Relaxed structures from a DFT study of hexafluorobutadiene adsorbed on Si(100)-(2×1), with one Cl on each dimer atom

They can include metastable forms and reference structures, such as a clean host or a free molecule. Learned potentials proposed many of the starting structures, and made any amorphous part.

A slab (C4Cl8F6H16Si56), relaxed in r2SCAN+rVV10 with the first 32 atoms held:
90
Lattice="10.8715 0 0 0 10.8715 0 0 0 32" pbc="T T F"
H 0.805 0.805 5.004
H 6.24 0.804 5
H 1.913 1.913 5.004
H 7.35 1.914 5
H 3.523 3.523 5.004
H 8.958 3.522 5
H 4.63 4.63 5.004
H 10.068 4.632 5
H 0.804 6.24 5
H 6.241 6.241 5.004
H 7.348 7.348 5.004
H 1.914 7.35 5
H 3.522 8.958 5
H 8.959 8.959 5.004
H 4.632 10.068 5
H 10.066 10.066 5.004
Si 0 0 5.927
Si 5.436 0 5.927
Si 2.718 2.718 5.927
Si 8.154 2.718 5.927
Si 0 5.436 5.927
Si 5.436 5.436 5.927
Si 2.718 8.154 5.927
Si 8.154 8.154 5.927
Si 4.077 1.359 7.286
Si 9.513 1.359 7.286
Si 1.359 4.077 7.286
Si 6.795 4.077 7.286
Si 4.077 6.795 7.286
Si 9.513 6.795 7.286
Si 1.359 9.513 7.286
Si 6.795 9.513 7.286
Si 8.132 0.022 8.642
Si 5.458 2.696 8.642
Si 10.85 2.74 8.643
Si 8.176 5.414 8.643
Si 2.696 5.458 8.643
Si 0.022 8.132 8.642
Si 5.415 8.175 8.643
Si 2.739 10.851 8.643
Si 1.359 1.361 9.924
Si 4.077 4.077 9.921
Si 6.796 6.794 9.923
Si 9.514 9.513 9.92
Si 6.795 1.361 10.076
Si 9.513 4.077 10.079
Si 1.358 6.795 10.076
Si 4.077 9.513 10.076
Si -0.001 0.001 11.243
Si 2.718 2.721 11.245
Si 5.437 5.434 11.245
Si 8.157 8.153 11.243
Si 5.436 0.002 11.471
Si 8.153 2.718 11.476
Si 0.001 5.437 11.476
Si 2.717 8.154 11.472
Si 9.577 1.293 12.725
Si 4.013 1.426 12.724
Si 1.426 4.014 12.728
Si 6.728 4.141 12.73
Si 4.14 6.727 12.721
Si 9.448 6.861 12.728
Si 6.864 9.45 12.718
Si 1.291 9.577 12.722
Si 2.211 0.505 13.928
Si 0.502 2.216 13.936
Si 4.931 3.22 13.943
Si 3.223 4.935 13.945
Si 7.648 5.942 13.939
Si 5.939 7.652 13.922
Si 10.37 8.658 13.943
Si 8.658 10.367 13.939
Cl 2.704 0.006 15.867
Cl 0.012 2.71 15.873
Cl 5.42 2.714 15.881
Cl 2.74 5.448 15.877
Cl 8.131 5.457 15.881
Cl 0.007 8.168 15.874
Cl 5.438 8.172 15.853
Cl 8.154 10.863 15.873
F 2.595 8.085 18.029
F 5.704 10.565 18.111
C 4.573 0.014 18.692
F 4.667 6.508 18.719
C 3.643 8.601 18.706
F 4.515 1.286 18.989
C 3.6 10.014 18.965
C 4.627 7.772 19.054
F 2.462 10.49 19.509
F 5.683 8.135 19.742

A slab (C4Cl8F6H16Si56), relaxed in r2SCAN+rVV10 with the first 32 atoms held:
90
Lattice="10.8715 0 0 0 10.8715 0 0 0 32" pbc="T T F"
H 0.805 0.805 5.004
H 6.24 0.804 5
H 1.913 1.913 5.004
H 7.35 1.914 5
H 3.523 3.523 5.004
H 8.958 3.522 5
H 4.63 4.63 5.004
H 10.068 4.632 5
H 0.804 6.24 5
H 6.241 6.241 5.004
H 7.348 7.348 5.004
H 1.914 7.35 5
H 3.522 8.958 5
H 8.959 8.959 5.004
H 4.632 10.068 5
H 10.066 10.066 5.004
Si 0 0 5.927
Si 5.436 0 5.927
Si 2.718 2.718 5.927
Si 8.154 2.718 5.927
Si 0 5.436 5.927
Si 5.436 5.436 5.927
Si 2.718 8.154 5.927
Si 8.154 8.154 5.927
Si 4.077 1.359 7.286
Si 9.513 1.359 7.286
Si 1.359 4.077 7.286
Si 6.795 4.077 7.286
Si 4.077 6.795 7.286
Si 9.513 6.795 7.286
Si 1.359 9.513 7.286
Si 6.795 9.513 7.286
Si 8.133 0.021 8.643
Si 5.458 2.696 8.642
Si 10.85 2.74 8.643
Si 8.175 5.415 8.643
Si 2.696 5.458 8.643
Si 0.022 8.132 8.642
Si 5.414 8.176 8.643
Si 2.74 10.85 8.643
Si 1.359 1.358 9.922
Si 4.079 4.078 9.92
Si 6.795 6.795 9.923
Si 9.513 9.511 9.923
Si 6.794 1.359 10.077
Si 9.512 4.078 10.077
Si 1.359 6.797 10.077
Si 4.076 9.512 10.078
Si 2.721 2.718 11.239
Si 5.436 5.436 11.245
Si 8.154 8.152 11.246
Si 0.001 10.87 11.245
Si 5.436 -0.001 11.475
Si 8.152 2.72 11.472
Si 10.87 5.439 11.472
Si 2.718 8.154 11.477
Si 9.576 1.294 12.72
Si 4.011 1.425 12.724
Si 1.428 4.014 12.714
Si 6.729 4.143 12.726
Si 4.144 6.729 12.727
Si 9.446 6.859 12.73
Si 6.86 9.445 12.726
Si 1.293 9.578 12.73
Si 2.212 0.509 13.937
Si 0.503 2.22 13.921
Si 4.931 3.222 13.937
Si 3.22 4.932 13.938
Si 7.652 5.935 13.947
Si 5.941 7.648 13.943
Si 10.367 8.657 13.943
Si 8.656 10.37 13.936
Cl 0.001 2.75 15.846
Cl 2.707 0.03 15.88
Cl 8.144 0 15.869
Cl 5.428 2.725 15.871
Cl 2.719 5.424 15.872
Cl 8.149 5.423 15.877
Cl 5.44 8.15 15.875
Cl 10.86 8.159 15.878
F 10.826 0.012 17.886
F 7.342 2.299 18.419
F 9.604 3.752 18.574
C 0.539 0.759 18.79
C 8.464 1.777 18.85
C 9.617 2.444 18.908
F 1.675 0.249 19.192
F 8.324 0.519 19.191
C 0.02 1.89 19.27
F 0.744 2.587 20.169

A slab (C4Cl8F6H16Si56), relaxed in r2SCAN+rVV10 with the first 32 atoms held:
90
Lattice="10.8715 0 0 0 10.8715 0 0 0 32" pbc="T T F"
H 0.805 0.805 5.004
H 6.24 0.804 5
H 1.913 1.913 5.004
H 7.35 1.914 5
H 3.523 3.523 5.004
H 8.958 3.522 5
H 4.63 4.63 5.004
H 10.068 4.632 5
H 0.804 6.24 5
H 6.241 6.241 5.004
H 7.348 7.348 5.004
H 1.914 7.35 5
H 3.522 8.958 5
H 8.959 8.959 5.004
H 4.632 10.068 5
H 10.066 10.066 5.004
Si 0 0 5.927
Si 5.436 0 5.927
Si 2.718 2.718 5.927
Si 8.154 2.718 5.927
Si 0 5.436 5.927
Si 5.436 5.436 5.927
Si 2.718 8.154 5.927
Si 8.154 8.154 5.927
Si 4.077 1.359 7.286
Si 9.513 1.359 7.286
Si 1.359 4.077 7.286
Si 6.795 4.077 7.286
Si 4.077 6.795 7.286
Si 9.513 6.795 7.286
Si 1.359 9.513 7.286
Si 6.795 9.513 7.286
Si 8.132 0.022 8.643
Si 5.458 2.696 8.643
Si 10.851 2.74 8.643
Si 8.176 5.414 8.643
Si 2.696 5.458 8.642
Si 0.022 8.133 8.643
Si 5.415 8.176 8.643
Si 2.74 10.85 8.643
Si 1.36 1.359 9.923
Si 4.076 4.076 9.921
Si 6.796 6.796 9.922
Si 9.513 9.514 9.924
Si 6.795 1.358 10.078
Si 9.514 4.076 10.077
Si 1.36 6.795 10.077
Si 4.078 9.513 10.078
Si 0.001 0.002 11.245
Si 2.719 2.717 11.245
Si 5.434 5.436 11.241
Si 8.154 8.155 11.246
Si 5.437 -0.001 11.477
Si 8.156 2.716 11.473
Si 0.003 5.434 11.473
Si 2.719 8.154 11.475
Si 9.581 1.294 12.729
Si 4.011 1.424 12.727
Si 1.426 4.01 12.726
Si 6.727 4.14 12.717
Si 4.144 6.729 12.725
Si 9.45 6.86 12.722
Si 6.862 9.447 12.731
Si 1.295 9.581 12.725
Si 2.213 0.505 13.944
Si 0.502 2.219 13.947
Si 4.935 3.221 13.939
Si 3.224 4.931 13.938
Si 7.652 5.934 13.926
Si 5.943 7.645 13.94
Si 10.371 8.656 13.936
Si 8.66 10.368 13.943
Cl 2.715 0.004 15.876
Cl 0.005 2.729 15.878
Cl 5.434 2.729 15.874
Cl 2.727 5.426 15.872
Cl 8.155 5.409 15.852
Cl 5.449 8.123 15.883
Cl 0.018 8.158 15.868
Cl 8.167 10.868 15.877
F 8.227 8.162 17.875
F 0.909 5.984 18.443
F 9.563 4.462 18.563
C 7.661 7.396 18.775
C 9.507 5.769 18.902
C 10.64 6.469 18.864
F 10.738 7.729 19.212
F 6.51 7.872 19.176
C 8.212 6.28 19.256
F 7.505 5.56 20.151

A slab (C4Cl8F6H16Si56), relaxed in r2SCAN+rVV10 with the first 32 atoms held:
90
Lattice="10.8715 0 0 0 10.8715 0 0 0 32" pbc="T T F"
H 0.805 0.805 5.004
H 6.24 0.804 5
H 1.913 1.913 5.004
H 7.35 1.914 5
H 3.523 3.523 5.004
H 8.958 3.522 5
H 4.63 4.63 5.004
H 10.068 4.632 5
H 0.804 6.24 5
H 6.241 6.241 5.004
H 7.348 7.348 5.004
H 1.914 7.35 5
H 3.522 8.958 5
H 8.959 8.959 5.004
H 4.632 10.068 5
H 10.066 10.066 5.004
Si 0 0 5.927
Si 5.436 0 5.927
Si 2.718 2.718 5.927
Si 8.154 2.718 5.927
Si 0 5.436 5.927
Si 5.436 5.436 5.927
Si 2.718 8.154 5.927
Si 8.154 8.154 5.927
Si 4.077 1.359 7.286
Si 9.513 1.359 7.286
Si 1.359 4.077 7.286
Si 6.795 4.077 7.286
Si 4.077 6.795 7.286
Si 9.513 6.795 7.286
Si 1.359 9.513 7.286
Si 6.795 9.513 7.286
Si 8.132 0.022 8.642
Si 5.458 2.696 8.644
Si 10.851 2.74 8.642
Si 8.176 5.414 8.643
Si 2.697 5.457 8.642
Si 0.022 8.132 8.643
Si 5.414 8.176 8.642
Si 2.74 10.85 8.643
Si 1.36 1.361 9.922
Si 4.077 4.077 9.923
Si 6.794 6.795 9.922
Si 9.513 9.514 9.922
Si 6.795 1.358 10.078
Si 9.513 4.076 10.076
Si 1.362 6.794 10.076
Si 4.079 9.513 10.078
Si 0 0.003 11.242
Si 2.719 2.718 11.246
Si 5.435 5.437 11.246
Si 8.152 8.156 11.242
Si 5.437 0 11.477
Si 8.155 2.716 11.474
Si 0.004 5.433 11.471
Si 2.722 8.153 11.473
Si 9.581 1.294 12.728
Si 4.012 1.425 12.728
Si 1.427 4.011 12.728
Si 6.728 4.139 12.721
Si 4.144 6.729 12.731
Si 9.45 6.859 12.714
Si 6.862 9.447 12.73
Si 1.298 9.581 12.717
Si 2.214 0.503 13.94
Si 0.504 2.216 13.944
Si 4.933 3.223 13.941
Si 3.221 4.933 13.945
Si 7.655 5.936 13.926
Si 5.945 7.646 13.943
Si 10.372 8.656 13.92
Si 8.662 10.366 13.94
Cl 0.013 8.14 15.849
Cl 0.013 2.72 15.876
Cl 5.437 2.727 15.874
Cl 2.718 5.429 15.877
Cl 8.167 5.435 15.86
Cl 5.472 8.123 15.89
Cl 8.179 10.85 15.881
Cl 2.712 10.864 15.871
F 0.151 5.223 18.08
F 8.434 8.216 18.144
F 1.686 7.369 18.619
C 10.505 6.274 18.753
C 8.189 7.112 18.804
C 0.443 7.296 19.027
C 9.111 6.192 19.09
F 6.935 7.021 19.166
F 8.708 5.07 19.724
F 0.082 8.361 19.7

A slab (C4Cl8F6H16Si56), relaxed in r2SCAN+rVV10 with the first 32 atoms held:
90
Lattice="10.8715 0 0 0 10.8715 0 0 0 32" pbc="T T F"
H 0.805 0.805 5.004
H 6.24 0.804 5
H 1.913 1.913 5.004
H 7.35 1.914 5
H 3.523 3.523 5.004
H 8.958 3.522 5
H 4.63 4.63 5.004
H 10.068 4.632 5
H 0.804 6.24 5
H 6.241 6.241 5.004
H 7.348 7.348 5.004
H 1.914 7.35 5
H 3.522 8.958 5
H 8.959 8.959 5.004
H 4.632 10.068 5
H 10.066 10.066 5.004
Si 0 0 5.927
Si 5.436 0 5.927
Si 2.718 2.718 5.927
Si 8.154 2.718 5.927
Si 0 5.436 5.927
Si 5.436 5.436 5.927
Si 2.718 8.154 5.927
Si 8.154 8.154 5.927
Si 4.077 1.359 7.286
Si 9.513 1.359 7.286
Si 1.359 4.077 7.286
Si 6.795 4.077 7.286
Si 4.077 6.795 7.286
Si 9.513 6.795 7.286
Si 1.359 9.513 7.286
Si 6.795 9.513 7.286
Si 8.131 0.021 8.647
Si 5.456 2.698 8.64
Si 10.851 2.741 8.644
Si 8.181 5.41 8.642
Si 2.694 5.46 8.648
Si 0.021 8.129 8.638
Si 5.417 8.174 8.643
Si 2.737 10.854 8.643
Si 1.356 1.363 9.929
Si 4.079 4.076 9.924
Si 6.802 6.79 9.917
Si 9.512 9.501 9.92
Si 6.793 1.37 10.077
Si 9.519 4.078 10.083
Si 1.348 6.797 10.083
Si 4.074 9.513 10.07
Si 5.45 5.43 11.239
Si 8.16 8.139 11.247
Si 10.867 10.861 11.238
Si 2.715 2.728 11.253
Si 5.427 0.008 11.461
Si 8.159 2.723 11.479
Si 10.866 5.441 11.496
Si 2.707 8.164 11.469
Si 9.576 1.279 12.713
Si 4.003 1.423 12.725
Si 1.436 4.029 12.748
Si 6.746 4.152 12.741
Si 4.141 6.733 12.69
Si 6.861 9.458 12.691
Si 1.29 9.59 12.735
Si 9.438 6.856 12.764
Si 0.49 2.225 13.912
Si 4.955 3.205 13.927
Si 3.273 4.934 13.931
Si 5.905 7.691 13.904
Si 10.369 8.666 13.948
Si 8.642 10.355 13.938
Si 2.208 0.519 13.965
Si 7.602 5.98 13.972
F 9.158 2.714 15.382
F 10.819 4.948 15.364
C 10.526 2.654 15.646
Cl 5.356 8.235 15.811
Cl 2.733 0.009 15.888
Cl 5.445 2.692 15.86
Cl 2.969 5.466 15.898
Cl 0.007 8.208 15.888
Cl 8.065 10.721 15.876
Cl 7.895 5.617 15.978
C 0.005 3.958 16.272
F 10.718 1.621 16.503
C 0.311 4.287 17.528
F 0.582 5.559 17.798
Cl 1.98 2.487 18.713
C 0.447 3.397 18.745
F 10.298 2.539 18.856
F 0.442 4.173 19.836
